Relaxed structures: CaMgVI6

Biaxial strain was applied to CaMgVI6 in the (0001) plane. Positive strain is tensile. The atoms and the rest of the lattice relaxed, so that the only stress is the imposed one.

CaMgVI6 (P312), -1% biaxial strain in the (0001) plane, spin-polarized, relaxed in HSE06+D3 (VASP):
{"group": "P312", "cell": {"a": 7.281, "c": 7.147}, "sites": [["Ca", "1c", "1/3", "2/3", 0], ["I", "6l", 0.3281, 0.0194, 0.2363], ["Mg", "1e", "2/3", "1/3", 0], ["V", "1a", 0, 0, 0]]}

CaMgVI6 (P312), -1% biaxial strain in the (0001) plane, spin-polarized, relaxed in rVV10 (our DFT code):
{"group": "P312", "cell": {"a": 7.29, "c": 6.899}, "sites": [["Ca", "1c", "1/3", "2/3", 0], ["I", "6l", 0.3265, 0.0166, 0.249], ["Mg", "1e", "2/3", "1/3", 0], ["V", "1a", 0, 0, 0]]}

CaMgVI6 (P312), -1% biaxial strain in the (0001) plane, spin-polarized, relaxed in r2SCAN+D3(BJ) (our DFT code):
{"group": "P312", "cell": {"a": 7.248, "c": 6.985}, "sites": [["Ca", "1c", "1/3", "2/3", 0], ["I", "6l", 0.3276, 0.0177, 0.2432], ["Mg", "1e", "2/3", "1/3", 0], ["V", "1a", 0, 0, 0]]}

CaMgVI6 (P312), +1% biaxial strain in the (0001) plane, spin-polarized, relaxed in HSE06+D3 (VASP):
{"group": "P312", "cell": {"a": 7.429, "c": 7.058}, "sites": [["Ca", "1c", "1/3", "2/3", 0], ["I", "6l", 0.3278, 0.0194, 0.2345], ["Mg", "1e", "2/3", "1/3", 0], ["V", "1a", 0, 0, 0]]}

CaMgVI6 (P312), +1% biaxial strain in the (0001) plane, spin-polarized, relaxed in rVV10 (our DFT code):
{"group": "P312", "cell": {"a": 7.437, "c": 6.8}, "sites": [["Ca", "1c", "1/3", "2/3", 0], ["I", "6l", 0.3259, 0.0166, 0.2475], ["Mg", "1e", "2/3", "1/3", 0], ["V", "1a", 0, 0, 0]]}

CaMgVI6 (P312), +1% biaxial strain in the (0001) plane, spin-polarized, relaxed in r2SCAN+D3(BJ) (our DFT code):
{"group": "P312", "cell": {"a": 7.395, "c": 6.901}, "sites": [["Ca", "1c", "1/3", "2/3", 0], ["I", "6l", 0.3272, 0.0178, 0.2413], ["Mg", "1e", "2/3", "1/3", 0], ["V", "1a", 0, 0, 0]]}

CaMgVI6 (P312), +2% biaxial strain in the (0001) plane, spin-polarized, relaxed in HSE06+D3 (VASP):
{"group": "P312", "cell": {"a": 7.502, "c": 7.018}, "sites": [["Ca", "1c", "1/3", "2/3", 0], ["I", "6l", 0.3276, 0.0193, 0.2335], ["Mg", "1e", "2/3", "1/3", 0], ["V", "1a", 0, 0, 0]]}

CaMgVI6 (P312), +2% biaxial strain in the (0001) plane, spin-polarized, relaxed in rVV10 (our DFT code):
{"group": "P312", "cell": {"a": 7.511, "c": 6.749}, "sites": [["Ca", "1c", "1/3", "2/3", 0], ["I", "6l", 0.3256, 0.0164, 0.2468], ["Mg", "1e", "2/3", "1/3", 0], ["V", "1a", 0, 0, 0]]}

CaMgVI6 (P312), +2% biaxial strain in the (0001) plane, spin-polarized, relaxed in r2SCAN+D3(BJ) (our DFT code):
{"group": "P312", "cell": {"a": 7.468, "c": 6.858}, "sites": [["Ca", "1c", "1/3", "2/3", 0], ["I", "6l", 0.327, 0.0177, 0.2404], ["Mg", "1e", "2/3", "1/3", 0], ["V", "1a", 0, 0, 0]]}

CaMgVI6 (P312), +2% biaxial strain in the (0001) plane, other dimensions held, spin-polarized, relaxed in HSE06+D3 (VASP):
{"group": "P312", "cell": {"a": 7.502, "c": 7.106}, "sites": [["Ca", "1c", "1/3", "2/3", 0], ["I", "6l", 0.3276, 0.0194, 0.2311], ["Mg", "1e", "2/3", "1/3", 0], ["V", "1a", 0, 0, 0]]}

CaMgVI6 (P312), +2% biaxial strain in the (0001) plane, other dimensions held, spin-polarized, relaxed in rVV10 (our DFT code):
{"group": "P312", "cell": {"a": 7.511, "c": 6.85}, "sites": [["Ca", "1c", "1/3", "2/3", 0], ["I", "6l", 0.3255, 0.0167, 0.2442], ["Mg", "1e", "2/3", "1/3", 0], ["V", "1a", 0, 0, 0]]}

CaMgVI6 (P312), +2% biaxial strain in the (0001) plane, other dimensions held, spin-polarized, relaxed in r2SCAN+D3(BJ) (our DFT code):
{"group": "P312", "cell": {"a": 7.468, "c": 6.942}, "sites": [["Ca", "1c", "1/3", "2/3", 0], ["I", "6l", 0.3269, 0.0179, 0.2382], ["Mg", "1e", "2/3", "1/3", 0], ["V", "1a", 0, 0, 0]]}
